Relaxed structures from a DFT study of interstitial H in amorphous In-Ga-Zn oxide (In:Ga:Zn = 4:1:1)

They can include metastable forms and reference structures, such as a clean host or a free molecule. Learned potentials proposed many of the starting structures, and made any amorphous part.

A periodic cell (Ga12HIn48O102Zn12, charge -1), relaxed in r2SCAN:
175
Lattice="13.1759 0 0 0 13.1759 0 0 0 13.1759" pbc="T T T"
O 1.433 6.646 0.087
O 4.087 11.349 0.294
O 2.55 1.466 0.386
O 0.886 9.291 0.437
O 6.157 8.796 0.495
In 10.503 12.605 0.479
O 9.039 5.824 0.72
In 7.469 7.15 0.678
O 5.093 0.703 0.828
O 1.298 12.362 0.797
O 11.815 1.276 0.906
O 11.962 4.755 0.941
O 11.824 10.961 0.942
O 11.964 7.314 0.994
O 8.867 8.831 1.079
In 10.889 9.094 1.055
O 6.768 11.426 1.065
O 8.021 1.171 1.238
O 0.922 3.18 1.317
Ga 0.412 10.881 1.38
O 4.316 3.397 1.457
In 3.243 12.885 1.539
O 3.724 6.385 1.562
O 3.248 9.306 1.632
In 6.098 2.252 1.845
Ga 2.589 2.701 1.939
In 2.054 7.711 1.856
In 5.161 10.071 1.88
In 12.244 2.98 2.266
Zn 7.197 12.745 2.334
Ga 12.253 6.067 2.415
Zn 9.074 2.073 2.595
In 8.852 5.129 2.665
O 7.073 6.386 2.682
O 7.51 3.411 2.839
O 10.265 3.52 2.863
In 4.366 5.091 2.979
In 9.86 11.563 3.021
O 3.001 1.22 3.109
O 0.684 6.863 3.064
O 4.146 11.658 3.139
O 10.909 9.657 3.199
O 0.873 10.716 3.157
O 2.556 3.945 3.438
O 10.598 6.368 3.372
O 6.319 0.796 3.599
O 12.673 4.643 3.709
O 5.707 8.958 3.704
O 9.487 0.702 3.87
O 7.926 11.565 3.931
O 12.399 1.792 3.953
Ga 6.961 7.57 4.049
Zn 2.624 10.733 4.065
O 5.215 4.063 4.55
In 1.428 5.489 4.464
In 10.268 8.118 4.476
O 8.311 8.728 4.491
In 12.564 10.371 4.545
O 11.347 12.044 4.467
Zn 10.808 4.564 4.58
Ga 11.153 0.661 4.686
O 3.656 6.283 4.714
In 4.685 13.033 4.695
O 2.51 8.979 4.835
In 2.657 2.358 4.883
In 7.145 3.46 4.915
O 8.824 4.846 4.9
Zn 4.24 8.18 4.938
In 7.939 0.15 5.233
O 12.219 8.394 5.3
In 6.921 10.225 5.262
O 1.174 1.131 5.795
O 4.303 1.59 5.848
In 12.904 2.672 5.812
O 6.656 6.844 5.751
O 3.208 11.783 5.791
O 1.475 3.843 5.896
O 6.228 12.217 5.997
O 7.82 1.979 6.131
O 11.211 1.543 6.322
O 11.75 4.469 6.337
In 4.839 5.23 6.325
O 1.05 6.479 6.322
O 5.212 9.398 6.295
O 0.398 10.716 6.391
O 9.981 7.196 6.498
In 1.442 8.629 6.526
In 12.169 6.865 6.727
In 8.325 5.747 6.761
O 9.208 12.681 6.784
O 6.704 4.351 6.923
In 1.664 12.699 6.902
O 10.369 10.047 7.199
Zn 3.944 10.55 7.239
O 7.844 9.669 7.264
Zn 1.733 4.877 7.534
O 4.605 6.796 7.621
In 6.251 8.078 7.594
Ga 4.109 2.022 7.652
Ga 9.369 8.539 7.692
Zn 12.188 10.122 7.708
O 3.773 3.864 7.758
Ga 8.985 11.234 7.879
Zn 6.048 12.725 7.884
In 10.463 0.702 8.057
In 7.545 2.752 8.054
O 9.247 4.316 8.069
Ga 11.09 4.37 8.058
O 13.172 8.37 8.097
O 2.774 9.116 8.177
O 2.886 0.852 8.293
O 5.799 1.461 8.371
O 8.027 7.132 8.451
O 11.778 6 8.566
O 4.607 11.644 8.73
O 1.484 11.767 8.721
O 12.412 0.732 8.802
O 7.475 11.834 8.992
O 1.241 3.687 9.074
O 2.039 6.146 9.108
O 8.944 1.546 9.231
O 10.152 11.926 9.303
In 3.677 7.467 9.355
O 11.31 3.237 9.463
O 9.851 8.638 9.52
O 5.525 8.696 9.519
In 1.331 9.754 9.604
Zn 6.013 10.63 9.644
O 12.477 10.508 9.682
In 0.111 6.683 9.764
In 0.035 2.333 9.931
O 7.292 3.598 10.042
In 3.061 4.276 9.953
In 13.117 12.438 10.047
In 3.049 12.708 9.961
Ga 8.799 7.286 10.233
Zn 5.843 1.528 10.32
In 9.378 3.721 10.283
In 8.711 12.834 10.541
O 4.424 5.807 10.552
O 4.629 3.058 10.756
In 10.748 10.081 10.76
O 1.262 0.704 10.883
O 9.59 5.784 10.903
O 0.863 8.218 10.92
O 2.29 10.956 11.04
O 4.451 0.377 11.241
In 6.095 4.558 11.403
O 7.122 0.605 11.541
O 6.306 10.614 11.543
H 11.332 0.127 11.555
O 7.853 8.059 11.612
In 5.752 8.315 11.616
O 12.579 5.997 11.66
O 3.661 8.186 11.716
O 12.057 12.724 11.871
O 12.829 2.757 11.964
O 9.39 11.168 11.975
O 9.748 0.739 12.127
O 2.557 4.33 12.082
O 11.4 8.66 12.143
O 9.363 3.271 12.336
In 4.207 2.203 12.604
Zn 11.014 2.35 12.62
In 3.547 6.184 12.641
O 5.918 6.216 12.641
Ga 0.001 7.843 12.578
In 5.671 12.388 12.557
Ga 8.085 1.875 12.658
In 10.729 5.938 12.73
In 2.78 9.884 12.732
O 6.465 2.954 12.868
In 0.601 4.584 12.882
In 0.563 0.959 12.963
In 7.866 10.085 12.95

A periodic cell (Ga12HIn48O102Zn12, charge -1), relaxed in HSE06:
175
Lattice="13.1759 0 0 0 13.1759 0 0 0 13.1759" pbc="T T T"
O 1.441 6.669 0.086
O 4.074 11.344 0.312
O 2.544 1.475 0.372
O 0.913 9.318 0.414
O 6.173 8.785 0.488
In 10.533 12.627 0.538
O 9.072 5.839 0.699
In 7.492 7.149 0.653
O 5.089 0.689 0.834
O 1.292 12.381 0.814
O 11.826 1.285 0.913
O 11.975 4.784 0.935
O 11.836 10.955 0.929
O 11.987 7.343 1.006
O 8.886 8.84 1.031
In 10.897 9.104 1.054
O 6.759 11.412 1.059
O 8.005 1.177 1.244
O 0.925 3.208 1.325
Ga 0.421 10.884 1.372
O 4.316 3.367 1.491
In 3.234 12.885 1.544
O 3.719 6.334 1.561
O 3.276 9.259 1.609
In 6.101 2.245 1.856
Ga 2.578 2.69 1.937
In 2.078 7.682 1.851
In 5.163 10.056 1.876
In 12.252 2.998 2.267
Zn 7.198 12.737 2.325
Ga 12.266 6.082 2.414
Zn 9.068 2.081 2.604
In 8.876 5.137 2.641
O 7.156 6.429 2.667
O 7.514 3.42 2.834
O 10.269 3.532 2.839
In 4.322 5.058 3.001
In 9.852 11.549 3.035
O 2.941 1.205 3.096
O 0.718 6.845 3.062
O 4.133 11.658 3.141
O 10.902 9.662 3.196
O 0.869 10.699 3.152
O 10.607 6.383 3.365
O 2.542 3.917 3.465
O 6.301 0.783 3.589
O 12.668 4.66 3.7
O 5.723 8.961 3.703
O 9.478 0.714 3.883
O 7.93 11.573 3.937
O 12.372 1.825 3.967
Ga 6.99 7.588 4.042
Zn 2.616 10.733 4.082
O 11.351 12.045 4.448
O 5.255 4.102 4.55
In 1.409 5.467 4.478
In 10.271 8.119 4.467
O 8.33 8.752 4.496
In 12.565 10.376 4.54
Zn 10.815 4.572 4.575
Ga 11.147 0.658 4.679
O 3.648 6.266 4.724
In 4.689 13.02 4.698
In 2.587 2.309 4.875
In 7.171 3.497 4.908
O 8.835 4.864 4.893
Zn 4.257 8.165 4.945
O 2.539 8.991 4.881
In 7.927 0.167 5.229
O 12.201 8.409 5.294
In 6.937 10.23 5.271
O 6.687 6.867 5.745
O 1.132 1.101 5.813
O 4.249 1.576 5.824
In 12.874 2.649 5.845
O 3.212 11.785 5.8
O 1.439 3.814 5.9
O 6.228 12.222 5.99
O 7.779 1.993 6.121
O 11.205 1.5 6.329
O 11.734 4.436 6.346
In 4.843 5.219 6.327
O 1.034 6.479 6.315
O 5.24 9.398 6.299
O 0.4 10.712 6.379
O 9.992 7.209 6.502
In 1.451 8.626 6.539
In 12.174 6.901 6.733
In 8.335 5.761 6.753
O 9.172 12.687 6.781
O 6.718 4.372 6.918
In 1.686 12.692 6.911
O 10.368 10.062 7.231
Zn 3.957 10.536 7.239
O 7.851 9.675 7.264
Zn 1.73 4.845 7.539
Ga 4.105 2.017 7.63
O 4.622 6.797 7.602
In 6.263 8.076 7.591
O 3.772 3.856 7.741
Ga 9.372 8.55 7.694
Zn 12.197 10.134 7.708
Ga 8.98 11.246 7.883
Zn 6.054 12.722 7.89
In 7.538 2.772 8.05
In 10.426 0.705 8.058
O 9.245 4.343 8.071
Ga 11.084 4.396 8.069
O 0.002 8.384 8.088
O 2.766 9.108 8.193
O 2.903 0.831 8.284
O 5.795 1.472 8.362
O 8.034 7.142 8.442
O 11.823 6.007 8.55
O 4.606 11.643 8.727
O 1.451 11.783 8.731
O 12.363 0.783 8.831
O 7.477 11.825 9.006
O 1.264 3.658 9.093
O 2.04 6.138 9.104
O 8.93 1.574 9.221
In 3.689 7.445 9.332
O 10.151 11.978 9.281
O 11.303 3.295 9.495
O 9.855 8.627 9.522
O 5.522 8.677 9.516
In 1.335 9.778 9.614
O 12.47 10.523 9.699
Zn 5.999 10.624 9.652
In 0.129 6.692 9.767
In 0.01 2.357 9.949
O 7.281 3.636 10.031
In 3.054 4.275 9.973
In 13.068 12.468 10.024
In 3.033 12.708 9.964
Ga 8.799 7.279 10.226
Zn 5.828 1.519 10.315
In 9.36 3.742 10.284
O 4.42 5.797 10.544
In 8.718 12.815 10.555
O 4.607 3.05 10.782
In 10.757 10.045 10.768
O 1.244 0.691 10.871
O 9.61 5.794 10.908
O 0.857 8.236 10.905
O 2.356 10.933 11.023
O 4.449 0.361 11.241
In 6.076 4.542 11.406
O 7.122 0.588 11.534
H 11.306 0.1 11.599
O 7.84 8.043 11.594
In 5.754 8.299 11.613
O 6.283 10.604 11.552
O 12.602 6.008 11.658
O 3.677 8.169 11.728
O 9.367 11.122 11.911
O 12.07 12.734 11.875
O 12.832 2.754 11.976
O 2.536 4.377 12.076
O 11.41 8.637 12.149
O 9.752 0.685 12.158
O 9.338 3.216 12.305
In 4.229 2.167 12.619
Zn 11.006 2.329 12.612
In 3.551 6.186 12.641
O 5.927 6.202 12.629
Ga 0.026 7.863 12.579
In 5.652 12.371 12.561
Ga 8.066 1.849 12.656
In 10.762 5.994 12.723
In 2.806 9.868 12.724
In 0.564 0.948 12.943
O 6.441 2.931 12.863
In 0.601 4.596 12.888
In 7.858 10.086 12.935

A periodic cell (Ga12In48O102Zn12), relaxed in r2SCAN:
174
Lattice="13.1759 0 0 0 13.1759 0 0 0 13.1759" pbc="T T T"
O 1.39 6.772 0.134
O 4.062 11.377 0.31
O 2.534 1.473 0.391
O 6.132 8.825 0.508
O 0.668 9.484 0.506
In 7.438 7.193 0.731
O 5.109 0.717 0.842
O 11.782 1.304 0.839
O 9.015 5.88 0.77
O 1.234 12.428 0.949
O 11.947 4.752 0.963
O 11.893 7.318 1.002
O 6.779 11.439 1.037
In 10.841 9.098 1.113
O 8.118 1.096 1.201
O 8.817 8.946 1.158
O 0.953 3.281 1.342
O 4.333 3.406 1.441
O 11.39 11.29 1.432
Ga 0.224 11.031 1.49
O 3.703 6.414 1.585
O 3.182 9.33 1.62
In 3.229 12.902 1.57
In 6.133 2.267 1.819
Ga 2.598 2.727 1.94
In 2.037 7.723 1.936
In 5.124 10.087 1.868
In 12.266 2.966 2.239
Zn 7.186 12.749 2.293
Ga 12.233 6.063 2.426
Zn 9.164 1.995 2.546
In 8.848 5.09 2.675
O 7.05 6.363 2.707
O 7.572 3.34 2.836
O 10.283 3.468 2.902
In 4.382 5.11 2.975
O 3.04 1.241 3.11
O 0.647 6.861 3.101
O 0.84 10.727 3.197
O 4.149 11.655 3.154
O 10.964 9.533 3.274
In 10.003 11.393 3.306
O 10.584 6.323 3.382
O 2.591 3.952 3.457
O 6.384 0.774 3.599
O 9.659 0.462 3.682
O 12.67 4.617 3.731
O 5.717 8.968 3.701
O 8 11.523 3.849
O 12.499 1.742 3.891
Ga 6.956 7.561 4.064
Zn 2.617 10.752 4.099
O 5.256 4.097 4.536
In 1.429 5.468 4.471
O 8.325 8.715 4.488
Ga 11.293 0.59 4.627
Zn 10.806 4.541 4.602
In 10.257 8.015 4.553
In 12.674 10.222 4.644
O 11.505 11.954 4.622
O 3.672 6.303 4.709
In 4.708 13.042 4.694
O 2.485 8.978 4.838
In 2.658 2.345 4.888
In 7.159 3.456 4.905
O 8.822 4.852 4.909
Zn 4.235 8.2 4.935
In 8.003 0.145 5.155
In 6.927 10.214 5.248
O 12.213 8.288 5.337
O 1.168 1.117 5.79
O 4.34 1.61 5.831
In 12.908 2.68 5.771
O 6.667 6.849 5.775
O 3.221 11.803 5.798
O 1.48 3.826 5.9
O 6.29 12.211 5.946
O 7.903 1.964 6.072
O 11.196 1.54 6.217
In 4.853 5.252 6.32
O 5.209 9.412 6.293
O 11.754 4.461 6.368
O 1.102 6.45 6.351
O 0.474 10.615 6.463
O 9.985 7.154 6.558
In 1.521 8.575 6.604
O 9.248 12.636 6.71
In 8.319 5.74 6.788
In 12.213 6.815 6.789
O 6.712 4.328 6.921
In 1.694 12.73 6.939
O 7.855 9.661 7.249
O 10.384 10.011 7.194
Zn 3.951 10.57 7.25
Zn 1.766 4.874 7.546
Ga 4.135 2.057 7.637
O 4.591 6.825 7.614
In 6.248 8.095 7.604
Ga 9.373 8.523 7.723
Zn 12.204 10.073 7.721
O 3.788 3.895 7.751
Ga 8.992 11.218 7.846
Zn 6.056 12.742 7.843
In 10.491 0.689 7.975
In 7.569 2.733 8.02
O 9.247 4.314 8.091
Ga 11.097 4.365 8.093
O 0.022 8.323 8.142
O 2.795 9.15 8.233
O 2.919 0.879 8.269
O 5.818 1.477 8.357
O 8.019 7.15 8.482
O 11.8 5.975 8.625
O 12.425 0.761 8.736
O 4.619 11.682 8.715
O 1.482 11.811 8.754
O 7.481 11.846 8.944
O 8.959 1.529 9.134
O 1.268 3.721 9.078
O 2.048 6.186 9.158
O 10.141 11.917 9.285
In 3.695 7.491 9.375
O 11.298 3.234 9.503
O 5.539 8.72 9.534
O 9.846 8.663 9.559
In 1.334 9.805 9.649
O 12.478 10.533 9.636
Zn 6.01 10.66 9.633
In 0.123 6.724 9.819
In 0.055 2.357 9.906
In 3.068 4.328 9.984
In 3.046 12.756 9.961
O 7.275 3.535 10.07
In 13.069 12.49 10.057
Zn 5.866 1.595 10.321
In 9.356 3.741 10.284
Ga 8.772 7.329 10.27
In 8.692 12.91 10.452
O 4.463 5.846 10.563
In 10.757 10.155 10.726
O 1.308 0.778 10.806
O 4.625 3.103 10.809
O 9.525 5.803 10.921
O 0.802 8.298 10.987
O 2.327 10.994 11.062
O 4.463 0.416 11.237
In 6.11 4.583 11.434
O 7.128 0.626 11.533
O 6.318 10.647 11.53
In 5.725 8.352 11.636
O 12.524 6.063 11.707
O 7.851 8.126 11.656
O 3.631 8.242 11.746
O 9.744 0.877 11.973
O 12.897 2.798 11.951
O 9.428 11.268 12.015
O 12.427 12.52 12.003
O 2.534 4.45 12.088
O 11.403 8.905 12.253
O 9.424 3.368 12.364
Zn 11.078 2.404 12.507
In 5.66 12.406 12.545
Ga 8.136 1.895 12.647
In 4.204 2.19 12.617
Ga 13.103 7.926 12.641
In 10.669 5.808 12.743
O 5.925 6.248 12.665
In 3.529 6.263 12.662
In 2.656 9.941 12.788
In 0.584 0.902 12.878
O 6.54 2.97 12.898
In 0.598 4.645 12.896
In 7.869 10.11 12.914
In 10.76 12.692 13.155
